Relaxed surfaces of InZnAlS4 (P21/m)

Miller indices refer to the conventional cell with roughly a = 6.5 Å, b = 3.8 Å, c = 12.1 Å, beta = 90.3°. A slab's termination, or an adsorbate's site, needn't be the most stable one. Unless it was free, the lattice is the bulk crystal's, which may come from another functional.

A (001) slab (2 Al, 2 In, 8 S and 2 Zn atoms), relaxed in r2SCAN+rVV10:
14
Lattice="3.7591 0 0 0 6.5296 0 0 0 23.4268" pbc="T T F"
S 0.94 3.888 7.16
S 2.819 0.531 7.255
Zn 2.819 2.8 7.928
Al 0.94 5.969 7.965
S 2.819 2.729 10.291
S 0.94 6.008 10.283
In 0.94 1.693 11.703
In 2.819 4.868 11.724
S 2.819 0.553 13.144
S 0.94 3.832 13.136
Al 2.819 0.592 15.462
Zn 0.94 3.761 15.499
S 0.94 6.031 16.172
S 2.819 2.673 16.267
